Relaxed structures: Fm-3m Ag(111) on P63/mmc Ti(0001)

1 cell of Ag(111) on 1 of Ti(0001), with [1-10] along [11-20]; the film is strained by +1.5% and +1.5% in the plane and −1.0% along its normal. The learned potential PET-MAD placed the film on the substrate, for up to three pairs of terminations. DFT then relaxed up to 6 Å on each side of the interface, with the rest of the substrate held and the rest of the film rigid, and the same atoms of each slab alone.

The interface (Ag5Ti5), relaxed in r2SCAN+rVV10:
10
Lattice="2.93 0 0 -1.465 2.5375 0 0 0 34.56" pbc="T T F"
Ti 1.456 0.847 6.898
Ti 0 1.69 9.07
Ti 1.465 0.846 11.429
Ti 0.011 1.678 13.768
Ti 1.483 0.825 15.983
Ag 1.45 2.53 18.319
Ag -0.021 1.681 20.675
Ag 1.43 0.841 22.984
Ag 1.431 2.529 25.307
Ag -0.033 1.686 27.636

The strained slab of Fm-3m Ag(111) alone (Ag5), relaxed in r2SCAN+rVV10:
5
Lattice="2.93 0 0 -1.465 2.5375 0 0 0 22.4" pbc="T T F"
Ag 1.454 2.517 6.552
Ag -0.012 1.664 8.883
Ag 1.457 0.819 11.196
Ag 1.458 2.507 13.519
Ag -0.007 1.664 15.848
